Relaxed surfaces of CsBi8Zr8W60 (Cmmm)

Miller indices refer to the conventional cell with roughly a = 4.5 Å, b = 140.5 Å, c = 4.5 Å. A slab's termination, or an adsorbate's site, needn't be the most stable one. Unless it was free, the lattice is the bulk crystal's, which may come from another functional.

A (010) slab (16 Bi, 2 Cs, 120 W and 16 Zr atoms), relaxed in r2SCAN+rVV10:
154
Lattice="6.3564 0 0 -0.0001 6.3564 0 0 0 86.1866" pbc="T T F"
Cs -0.001 -0.001 8.261
Bi 1.595 1.595 11.395
Bi 4.761 1.595 11.395
Bi 1.595 4.761 11.395
Bi 4.761 4.761 11.395
Zr 3.176 -0.001 13.668
Zr -0.001 3.176 13.668
Zr 3.178 3.178 13.659
Zr 6.355 6.355 13.662
Bi 1.589 1.589 15.973
Bi 4.767 1.589 15.973
Bi 1.589 4.767 15.973
Bi 4.767 4.767 15.973
Zr 0 0 18.502
Zr 3.178 0 18.5
Zr 0 3.178 18.5
Zr 3.178 3.178 18.501
W 1.589 1.589 20.312
W 4.767 1.589 20.312
W 1.589 4.767 20.312
W 4.767 4.767 20.312
W 0 0 21.826
W 3.178 0 21.826
W 0 3.178 21.826
W 3.178 3.178 21.826
W 1.589 1.589 23.442
W 4.767 1.589 23.442
W 1.589 4.767 23.442
W 4.767 4.767 23.442
W 0 0 24.985
W 3.178 0 24.985
W 0 3.178 24.985
W 3.178 3.178 24.985
W 1.589 1.589 26.574
W 4.767 1.589 26.574
W 1.589 4.767 26.574
W 4.767 4.767 26.574
W 0 0 28.14
W 3.178 0 28.141
W 0 3.178 28.141
W 3.178 3.178 28.141
W 1.589 1.589 29.72
W 4.767 1.589 29.72
W 1.589 4.767 29.72
W 4.767 4.767 29.72
W 0 0 31.291
W 3.178 0 31.291
W 0 3.178 31.291
W 3.178 3.178 31.291
W 1.589 1.589 32.865
W 4.767 1.589 32.865
W 1.589 4.767 32.865
W 4.767 4.767 32.865
W 0 0 34.44
W 3.178 0 34.44
W 0 3.178 34.44
W 3.178 3.178 34.44
W 1.589 1.589 36.011
W 4.767 1.589 36.011
W 1.589 4.767 36.011
W 4.767 4.767 36.011
W 0 0 37.586
W 3.178 0 37.586
W 0 3.178 37.586
W 3.178 3.178 37.586
W 1.589 1.589 39.157
W 4.767 1.589 39.157
W 1.589 4.767 39.157
W 4.767 4.767 39.157
W 0 0 40.734
W 3.178 0 40.734
W 0 3.178 40.734
W 3.178 3.178 40.734
W 1.589 1.589 42.305
W 4.767 1.589 42.305
W 1.589 4.767 42.305
W 4.767 4.767 42.305
W 0 0 43.882
W 3.178 0 43.882
W 0 3.178 43.882
W 3.178 3.178 43.882
W 1.589 1.589 45.453
W 4.767 1.589 45.453
W 1.589 4.767 45.453
W 4.767 4.767 45.453
W 0 0 47.029
W 3.178 0 47.029
W 0 3.178 47.029
W 3.178 3.178 47.029
W 1.589 1.589 48.6
W 4.767 1.589 48.6
W 1.589 4.767 48.6
W 4.767 4.767 48.6
W 0 0 50.176
W 3.178 0 50.176
W 0 3.178 50.176
W 3.178 3.178 50.176
W 1.589 1.589 51.746
W 4.767 1.589 51.746
W 1.589 4.767 51.746
W 4.767 4.767 51.746
W 0 0 53.322
W 3.178 0 53.322
W 0 3.178 53.322
W 3.178 3.178 53.322
W 1.589 1.589 54.896
W 4.767 1.589 54.896
W 1.589 4.767 54.896
W 4.767 4.767 54.896
W 0 0 56.466
W 3.178 0 56.466
W 0 3.178 56.466
W 3.178 3.178 56.466
W 1.589 1.589 58.046
W 4.767 1.589 58.046
W 1.589 4.767 58.046
W 4.767 4.767 58.046
W 0 0 59.612
W 3.178 0 59.612
W 0 3.178 59.612
W 3.178 3.178 59.612
W 1.589 1.589 61.202
W 4.767 1.589 61.202
W 1.589 4.767 61.202
W 4.767 4.767 61.202
W 0 0 62.745
W 3.178 0 62.745
W 0 3.178 62.745
W 3.178 3.178 62.745
W 1.589 1.589 64.361
W 4.767 1.589 64.361
W 1.589 4.767 64.361
W 4.767 4.767 64.361
W 0 0 65.875
W 3.178 0 65.875
W 0 3.178 65.875
W 3.178 3.178 65.875
Zr 1.589 1.589 67.686
Zr 4.767 1.589 67.686
Zr 1.589 4.767 67.686
Zr 4.767 4.768 67.685
Bi 0.001 0.001 70.214
Bi 3.178 0.001 70.214
Bi 0.001 3.178 70.214
Bi 3.178 3.178 70.214
Zr 1.59 1.59 72.527
Zr 4.768 1.591 72.519
Zr 1.591 4.768 72.519
Zr 4.769 4.769 72.524
Bi 0.006 0.006 74.791
Bi 3.173 0.006 74.791
Bi 0.006 3.173 74.791
Bi 3.173 3.173 74.791
Cs 4.768 4.768 77.926

A (001) slab (24 Bi, 3 Cs, 180 W and 24 Zr atoms), relaxed in r2SCAN+rVV10 with the first 77 atoms held:
231
Lattice="4.4946 0 0 -2.2473 69.8066 0 0 0 27.6167" pbc="T T F"
Cs 0 0 12.685
Bi 2.247 3.206 12.685
Zr 0 5.449 12.685
Bi 2.247 7.769 12.685
Zr 0 10.301 12.685
W 2.247 12.107 12.685
W 0 13.622 12.685
W 2.247 15.238 12.685
W 0 16.782 12.685
W 2.247 18.372 12.685
W 0 19.939 12.685
W 2.247 21.52 12.685
W 0 23.091 12.685
W 2.247 24.667 12.685
W 0 26.244 12.685
W 2.247 27.816 12.685
W 0 29.394 12.685
W 2.247 30.964 12.685
W 0 32.543 12.685
W 2.247 34.113 12.685
W 0 35.693 12.685
W 2.247 37.263 12.685
W 0 38.842 12.685
W 2.247 40.413 12.685
W 0 41.991 12.685
W 2.247 43.562 12.685
W 0 45.139 12.685
W 2.247 46.715 12.685
W 0 48.286 12.685
W 2.247 49.868 12.685
W 0 51.435 12.685
W 2.247 53.025 12.685
W 0 54.568 12.685
W 2.247 56.184 12.685
W 0 57.7 12.685
Zr 2.247 59.505 12.685
Bi 0 62.037 12.685
Zr 2.247 64.357 12.685
Bi 0 66.6 12.685
Bi 0 3.207 14.932
Zr 2.247 5.467 14.932
Bi 0 7.769 14.932
Zr 2.247 10.299 14.932
W 0 12.107 14.932
W 2.247 13.622 14.932
W 0 15.238 14.932
W 2.247 16.782 14.932
W 0 18.372 14.932
W 2.247 19.939 14.932
W 0 21.52 14.932
W 2.247 23.091 14.932
W 0 24.667 14.932
W 2.247 26.244 14.932
W 0 27.816 14.932
W 2.247 29.394 14.932
W 0 30.964 14.932
W 2.247 32.543 14.932
W 0 34.113 14.932
W 2.247 35.693 14.932
W 0 37.263 14.932
W 2.247 38.842 14.932
W 0 40.413 14.932
W 2.247 41.991 14.932
W 0 43.562 14.932
W 2.247 45.139 14.932
W 0 46.715 14.932
W 2.247 48.286 14.932
W 0 49.868 14.932
W 2.247 51.435 14.932
W 0 53.025 14.932
W 2.247 54.568 14.932
W 0 56.185 14.932
W 2.247 57.7 14.932
Zr 0 59.508 14.932
Bi 2.247 62.037 14.932
Zr 0 64.339 14.932
Bi 2.247 66.6 14.932
Bi 2.247 9.416 6.694
Bi 0 60.39 6.694
Bi 2.247 5.493 7.228
Bi 0 64.314 7.228
Zr 0 7.349 7.43
Zr 2.247 62.457 7.43
Zr 0 10.732 8.023
Zr 2.247 59.074 8.023
Cs 0 0 8.249
W 2.247 12.38 8.151
W 0 57.426 8.151
W 0 13.793 8.297
W 2.247 15.369 8.265
W 0 16.873 8.289
W 2.247 18.436 8.274
W 0 19.982 8.287
W 2.247 21.553 8.289
W 0 23.113 8.293
W 2.247 24.688 8.289
W 0 26.256 8.291
W 2.247 27.828 8.29
W 0 29.398 8.289
W 2.247 30.971 8.29
W 0 32.542 8.29
W 2.247 34.116 8.291
W 0 35.69 8.291
W 2.247 37.264 8.29
W 0 38.835 8.29
W 2.247 40.408 8.289
W 0 41.978 8.29
W 2.247 43.551 8.291
W 0 45.118 8.289
W 2.247 46.694 8.293
W 0 48.253 8.289
W 2.247 49.825 8.287
W 0 51.371 8.274
W 2.247 52.934 8.289
W 0 54.438 8.265
W 2.247 56.013 8.297
Bi 0 3.65 9.995
Bi 2.247 66.157 9.995
Bi 0 7.987 10.199
Bi 2.247 61.819 10.199
Zr 2.247 5.671 10.299
Zr 2.247 10.288 10.302
Zr 0 59.519 10.302
Zr 0 64.135 10.299
W 0 12.158 10.418
W 2.247 13.679 10.447
W 0 18.407 10.447
W 2.247 19.968 10.447
W 0 21.539 10.446
W 2.247 23.109 10.447
W 0 24.679 10.445
W 2.247 26.251 10.445
W 0 27.823 10.446
W 2.247 29.396 10.444
W 0 30.969 10.445
W 2.247 32.543 10.444
W 0 34.116 10.445
W 2.247 35.69 10.445
W 0 37.264 10.444
W 2.247 38.838 10.445
W 0 40.411 10.444
W 2.247 41.983 10.446
W 0 43.556 10.445
W 2.247 45.128 10.445
W 0 46.698 10.447
W 2.247 48.268 10.446
W 0 49.838 10.447
W 2.247 51.4 10.447
W 0 56.128 10.447
W 2.247 57.648 10.418
W 0 15.286 10.454
W 2.247 16.827 10.454
W 0 52.979 10.454
W 2.247 54.521 10.454
W 2.247 12.164 17.2
W 0 13.682 17.17
W 2.247 15.288 17.163
W 0 16.829 17.163
W 2.247 18.408 17.17
W 0 19.97 17.17
W 2.247 21.54 17.171
W 0 23.11 17.17
W 2.247 24.679 17.172
W 0 26.251 17.172
W 2.247 27.824 17.171
W 0 29.396 17.173
W 2.247 30.969 17.172
W 0 32.543 17.173
W 2.247 34.116 17.172
W 0 35.69 17.172
W 2.247 37.264 17.173
W 0 38.837 17.172
W 2.247 40.411 17.173
W 0 41.983 17.171
W 2.247 43.556 17.172
W 0 45.127 17.172
W 2.247 46.697 17.17
W 0 48.267 17.171
W 2.247 49.837 17.17
W 0 51.398 17.17
W 2.247 52.977 17.163
W 0 54.518 17.163
W 2.247 56.124 17.17
W 0 57.643 17.2
Zr 0 5.675 17.313
Zr 0 10.3 17.322
Zr 2.247 59.507 17.322
Zr 2.247 64.132 17.313
Bi 2.247 8.017 17.42
Bi 0 61.79 17.42
Bi 2.247 3.671 17.618
Bi 0 66.136 17.618
Cs 0 0 17.742
W 2.247 13.799 19.321
W 2.247 16.876 19.328
W 0 18.439 19.343
W 2.247 19.983 19.329
W 0 21.554 19.328
W 2.247 23.114 19.324
W 0 24.689 19.327
W 2.247 26.256 19.326
W 0 27.829 19.326
W 2.247 29.399 19.328
W 0 30.971 19.327
W 2.247 32.543 19.327
W 0 34.116 19.326
W 2.247 35.69 19.326
W 0 37.264 19.327
W 2.247 38.835 19.327
W 0 40.408 19.328
W 2.247 41.978 19.326
W 0 43.55 19.326
W 2.247 45.117 19.327
W 0 46.693 19.324
W 2.247 48.252 19.328
W 0 49.823 19.329
W 2.247 51.368 19.343
W 0 52.931 19.328
W 0 56.008 19.321
W 0 15.373 19.352
W 2.247 54.434 19.352
W 0 12.386 19.47
W 2.247 57.42 19.47
Zr 2.247 10.738 19.595
Zr 0 59.069 19.595
Zr 2.247 7.391 20.192
Zr 0 62.416 20.192
Bi 0 5.541 20.371
Bi 2.247 64.266 20.371
Bi 0 9.444 20.943
Bi 2.247 60.363 20.943

A (110) slab (24 Bi, 3 Cs, 180 W and 24 Zr atoms), relaxed in r2SCAN+rVV10 with the first 79 atoms held:
231
Lattice="4.4947 0 0 0 69.8428 0 0 0 29.6506" pbc="T T F"
Bi 0 66.566 12.476
Bi 0 3.132 12.682
Zr 2.247 5.392 12.755
Bi 0 7.693 12.829
Zr 2.247 10.221 12.911
W 0 12.028 12.969
W 2.247 13.543 13.017
W 0 15.158 13.069
W 2.247 16.701 13.119
W 0 18.29 13.17
W 2.247 19.856 13.221
W 0 21.437 13.272
W 2.247 23.007 13.322
W 0 24.582 13.373
W 2.247 26.158 13.424
W 0 27.729 13.474
W 2.247 29.306 13.525
W 0 30.876 13.575
W 2.247 32.454 13.626
W 0 34.023 13.677
W 2.247 35.602 13.728
W 0 37.172 13.778
W 2.247 38.75 13.829
W 0 40.32 13.88
W 2.247 41.896 13.93
W 0 43.467 13.981
W 2.247 45.043 14.032
W 0 46.619 14.082
W 2.247 48.189 14.133
W 0 49.77 14.184
W 2.247 51.336 14.234
W 0 52.925 14.285
W 2.247 54.468 14.335
W 0 56.083 14.387
W 2.247 57.598 14.436
Zr 0 59.402 14.494
Bi 2.247 61.933 14.575
Zr 0 64.252 14.65
Bi 2.247 66.493 14.722
Cs 0 69.698 14.825
Bi 2.247 3.061 14.928
Zr 0 5.302 15.001
Bi 2.247 7.621 15.075
Zr 0 10.151 15.157
W 2.247 11.956 15.215
W 0 13.47 15.264
W 2.247 15.086 15.316
W 0 16.628 15.365
W 2.247 18.218 15.416
W 0 19.784 15.467
W 2.247 21.365 15.518
W 0 22.935 15.568
W 2.247 24.51 15.619
W 0 26.086 15.67
W 2.247 27.657 15.72
W 0 29.234 15.771
W 2.247 30.804 15.822
W 0 32.382 15.872
W 2.247 33.951 15.923
W 0 35.53 15.974
W 2.247 37.099 16.024
W 0 38.678 16.075
W 2.247 40.247 16.126
W 0 41.824 16.176
W 2.247 43.395 16.227
W 0 44.971 16.278
W 2.247 46.546 16.328
W 0 48.117 16.379
W 2.247 49.697 16.43
W 0 51.264 16.48
W 2.247 52.853 16.531
W 0 54.396 16.581
W 2.247 56.011 16.633
W 0 57.525 16.682
Zr 2.247 59.332 16.74
Bi 0 61.86 16.821
Zr 2.247 64.161 16.896
Bi 0 66.421 16.968
Bi 0 2.988 17.175
Bi 0 9.568 6.844
Bi 0 5.605 7.356
Zr 2.247 7.477 7.511
Zr 2.247 10.801 8.26
W 0 12.451 8.445
W 2.247 13.855 8.635
W 0 15.431 8.655
W 2.247 16.934 8.727
W 0 18.497 8.763
W 2.247 20.04 8.827
W 0 21.61 8.879
W 2.247 23.169 8.934
W 0 24.744 8.98
W 2.247 26.312 9.034
W 0 27.884 9.083
W 2.247 29.453 9.132
W 0 31.025 9.183
W 2.247 32.595 9.233
W 0 34.167 9.286
W 2.247 35.741 9.336
W 0 37.315 9.386
W 2.247 38.886 9.436
Bi 2.247 61.473 9.393
W 0 40.459 9.486
W 2.247 42.027 9.538
W 0 43.6 9.588
W 2.247 45.168 9.639
W 0 46.743 9.693
W 2.247 48.307 9.741
Zr 0 59.238 9.726
Cs 0 0.01 9.821
W 0 49.883 9.789
W 2.247 51.431 9.828
W 0 52.995 9.886
W 2.247 54.502 9.908
W 2.247 57.475 9.937
Bi 2.247 65.974 9.864
Bi 2.247 3.654 10.041
W 0 56.091 9.974
Bi 2.247 8.038 10.288
Zr 0 63.907 10.257
Zr 0 5.71 10.407
Zr 0 10.278 10.557
W 2.247 12.154 10.699
W 0 13.672 10.783
W 2.247 15.278 10.84
W 0 16.818 10.892
W 2.247 18.397 10.934
W 0 19.959 10.985
W 2.247 21.528 11.034
W 0 23.097 11.086
W 2.247 24.666 11.134
W 0 26.237 11.186
W 2.247 27.809 11.236
W 0 29.38 11.286
W 2.247 30.953 11.337
W 0 32.526 11.386
W 2.247 34.099 11.438
W 0 35.672 11.489
W 2.247 37.245 11.538
W 0 38.818 11.59
W 2.247 40.391 11.64
W 0 41.963 11.692
W 2.247 43.535 11.742
W 0 45.107 11.792
W 2.247 46.677 11.845
W 0 48.248 11.894
W 2.247 49.818 11.946
W 0 51.381 11.997
W 2.247 52.962 12.053
W 0 54.507 12.097
W 2.247 56.117 12.142
W 0 57.647 12.136
Zr 2.247 59.453 12.115
Bi 0 61.779 12.186
Zr 2.247 64.154 12.483
Zr 2.247 5.4 17.168
Bi 0 7.775 17.465
Zr 2.247 10.1 17.535
W 0 11.906 17.514
W 2.247 13.436 17.508
W 0 15.047 17.554
W 2.247 16.592 17.597
W 0 18.173 17.654
W 2.247 19.735 17.705
W 0 21.306 17.757
W 2.247 22.877 17.805
W 0 24.446 17.859
W 2.247 26.018 17.909
W 0 27.59 17.959
W 2.247 29.163 18.011
W 0 30.735 18.061
W 2.247 32.309 18.112
W 0 33.882 18.162
W 2.247 35.455 18.213
W 0 37.028 18.264
W 2.247 38.601 18.314
W 0 40.173 18.365
W 2.247 41.745 18.414
W 0 43.317 18.465
W 2.247 44.888 18.516
W 0 46.457 18.564
W 2.247 48.026 18.616
W 0 49.595 18.666
W 2.247 51.156 18.717
W 0 52.735 18.759
W 2.247 54.276 18.81
W 0 55.881 18.868
W 2.247 57.399 18.951
Zr 0 59.275 19.093
Zr 0 63.844 19.244
Zr 0 5.646 19.394
Bi 2.247 61.515 19.363
Bi 2.247 65.899 19.609
W 2.247 12.078 19.714
W 0 13.463 19.677
W 2.247 15.052 19.742
Bi 2.247 3.58 19.787
W 0 16.558 19.765
W 2.247 18.122 19.823
Cs 0 69.543 19.83
Zr 0 10.316 19.925
W 0 19.67 19.862
W 2.247 21.246 19.909
W 0 22.81 19.958
W 2.247 24.385 20.011
W 0 25.953 20.062
W 2.247 27.526 20.113
W 0 29.094 20.164
W 2.247 30.667 20.214
Bi 2.247 8.08 20.258
W 0 32.239 20.264
W 2.247 33.812 20.314
W 0 35.386 20.365
W 2.247 36.959 20.417
W 0 38.529 20.468
W 2.247 40.101 20.519
W 0 41.67 20.568
W 2.247 43.242 20.617
W 0 44.809 20.67
W 2.247 46.385 20.717
W 0 47.944 20.771
W 2.247 49.514 20.823
W 0 51.057 20.888
W 2.247 52.62 20.923
W 0 54.122 20.996
W 2.247 55.699 21.015
W 0 57.102 21.206
Zr 2.247 58.752 21.39
Zr 2.247 62.077 22.139
Bi 0 63.949 22.295
Bi 0 59.986 22.806

A (021) slab (24 Bi, 3 Cs, 180 W and 24 Zr atoms), relaxed in r2SCAN+rVV10 with the first 118 atoms held:
231
Lattice="4.4946 0 0 -2.2473 69.9512 0 0 0 31.6668" pbc="T T F"
W 2.247 35.764 12.419
Cs 0 0 12.469
W 0 34.187 12.52
W 2.247 32.621 12.621
W 0 31.045 12.722
Bi 0 66.751 12.675
W 2.247 29.477 12.823
Zr 2.247 64.513 12.82
W 0 27.903 12.925
W 2.247 26.335 13.026
Bi 0 62.198 12.969
W 0 24.761 13.127
Zr 2.247 59.671 13.131
W 2.247 23.188 13.228
W 0 57.869 13.247
W 0 21.62 13.329
W 2.247 56.357 13.345
W 2.247 20.042 13.431
W 0 54.744 13.449
W 0 18.478 13.532
W 2.247 53.204 13.548
W 2.247 16.891 13.634
W 0 51.617 13.65
W 0 15.351 13.733
W 2.247 13.738 13.837
W 2.247 50.054 13.751
W 0 12.226 13.934
W 0 48.475 13.852
W 2.247 46.908 13.953
Zr 2.247 10.422 14.05
W 0 45.335 14.054
Bi 0 7.898 14.213
W 2.247 43.761 14.156
W 0 42.193 14.257
Zr 2.247 5.6 14.361
W 2.247 40.618 14.358
Bi 0 3.345 14.506
W 0 39.051 14.459
W 2.247 37.475 14.56
W 0 35.908 14.661
W 2.247 34.332 14.763
W 0 32.765 14.864
Bi 2.247 66.895 14.918
W 2.247 31.189 14.965
W 0 29.622 15.066
Zr 0 64.64 15.063
W 2.247 28.047 15.167
Bi 2.247 62.342 15.211
W 0 26.479 15.268
W 2.247 24.905 15.37
Zr 0 59.818 15.374
W 0 23.332 15.471
W 2.247 58.014 15.49
W 2.247 21.765 15.572
W 0 56.502 15.587
W 0 20.186 15.674
W 2.247 54.889 15.691
W 2.247 18.623 15.774
W 0 53.349 15.79
W 0 17.036 15.876
W 2.247 51.762 15.893
W 2.247 15.496 15.976
W 0 50.198 15.993
W 0 13.883 16.079
W 2.247 48.62 16.095
W 2.247 12.371 16.177
W 0 47.052 16.196
Zr 0 10.569 16.293
W 2.247 45.479 16.297
W 0 43.905 16.398
Bi 2.247 8.042 16.456
W 2.247 42.337 16.499
Zr 0 5.727 16.605
W 0 40.763 16.601
Bi 2.247 3.488 16.749
W 2.247 39.195 16.702
W 0 37.619 16.803
W 2.247 36.053 16.904
Cs 0 0.289 16.955
W 0 34.476 17.006
W 2.247 32.909 17.106
W 0 31.333 17.208
Bi 0 67.04 17.161
W 2.247 29.766 17.309
Zr 2.247 64.802 17.305
W 0 28.192 17.41
W 2.247 26.623 17.511
Bi 0 62.487 17.454
W 0 25.05 17.612
Zr 2.247 59.96 17.617
W 2.247 23.477 17.714
W 0 58.158 17.733
W 0 21.909 17.815
W 2.247 56.646 17.83
W 2.247 20.331 17.916
W 0 55.033 17.934
W 0 18.767 18.017
W 2.247 53.493 18.033
W 2.247 17.18 18.119
W 0 51.906 18.135
W 0 15.64 18.218
W 2.247 50.342 18.236
W 2.247 14.027 18.322
W 0 48.764 18.338
W 0 12.515 18.42
W 2.247 47.196 18.439
Zr 2.247 10.711 18.536
W 0 45.624 18.54
W 2.247 44.05 18.641
Bi 0 8.186 18.698
W 0 42.481 18.742
Zr 2.247 5.889 18.846
W 2.247 40.907 18.843
W 0 39.34 18.944
Bi 0 3.633 18.991
W 2.247 37.764 19.046
W 0 36.197 19.147
W 2.247 34.621 19.248
Bi 0 60.239 7.14
Bi 0 64.156 7.35
Zr 2.247 62.37 7.791
Zr 2.247 58.923 8.465
W 0 57.286 8.729
W 0 54.318 9.042
W 2.247 55.891 8.972
W 2.247 52.821 9.166
W 0 51.264 9.252
W 2.247 49.725 9.364
W 0 48.158 9.466
W 2.247 46.603 9.571
W 0 45.031 9.67
W 2.247 43.467 9.773
W 0 41.897 9.872
Bi 2.247 65.875 9.87
W 2.247 40.331 9.972
W 0 38.762 10.072
W 2.247 37.194 10.171
W 0 35.623 10.273
W 2.247 34.052 10.373
W 0 32.479 10.473
Bi 2.247 61.679 10.524
Zr 0 64.041 10.516
W 2.247 30.909 10.574
W 0 29.336 10.674
Zr 0 59.496 10.73
W 2.247 27.77 10.776
W 0 26.196 10.877
W 2.247 24.628 10.979
W 2.247 57.66 10.973
W 0 23.052 11.084
W 0 56.151 11.111
W 2.247 21.484 11.184
W 2.247 54.548 11.225
W 0 19.903 11.282
W 0 53.011 11.326
W 2.247 18.352 11.371
W 2.247 51.435 11.419
Bi 2.247 7.947 11.538
W 0 16.782 11.479
W 0 49.877 11.519
W 2.247 15.268 11.553
W 2.247 48.311 11.619
Zr 0 10.468 11.743
W 2.247 12.264 11.725
W 0 13.669 11.688
W 0 46.744 11.721
Bi 2.247 3.615 11.844
W 2.247 45.178 11.82
W 0 43.61 11.922
W 2.247 42.041 12.023
W 0 40.472 12.122
Zr 0 5.72 12.162
W 2.247 38.902 12.223
W 0 37.331 12.323
W 0 33.054 19.344
W 2.247 31.482 19.444
W 0 29.913 19.544
W 2.247 28.344 19.644
W 0 26.776 19.745
W 2.247 25.208 19.847
W 0 23.642 19.946
W 2.247 22.077 20.048
W 0 56.67 19.98
W 2.247 58.089 20.007
Zr 0 59.748 19.988
W 0 20.511 20.147
W 2.247 55.092 20.119
W 2.247 18.956 20.248
W 0 53.587 20.19
Zr 0 63.21 20.211
W 0 17.38 20.34
W 2.247 52.02 20.302
Bi 2.247 65.088 20.292
W 2.247 15.846 20.441
W 0 50.471 20.386
W 0 14.245 20.549
W 2.247 48.896 20.486
W 0 47.333 20.584
W 2.247 12.738 20.696
W 2.247 45.756 20.688
W 0 44.189 20.789
Zr 0 10.892 20.91
W 2.247 42.615 20.891
W 0 41.047 20.993
W 2.247 39.475 21.093
Bi 2.247 61.244 21.108
W 0 37.906 21.194
Zr 0 6.514 21.284
Bi 2.247 8.771 21.326
W 2.247 36.333 21.295
W 0 34.762 21.395
W 2.247 33.191 21.496
Bi 2.247 4.497 21.61
W 0 31.624 21.595
W 2.247 30.055 21.695
W 0 28.488 21.795
W 2.247 26.92 21.894
W 0 25.356 21.998
W 2.247 23.785 22.096
W 0 22.231 22.201
W 2.247 20.666 22.302
W 0 19.131 22.416
W 2.247 17.575 22.501
W 0 16.08 22.624
W 2.247 14.513 22.694
W 0 13.126 22.946
Zr 2.247 11.505 23.217
Cs 0 2.812 24.001
Zr 2.247 8.328 24.135
Bi 0 6.5 24.393
Bi 0 10.476 24.782
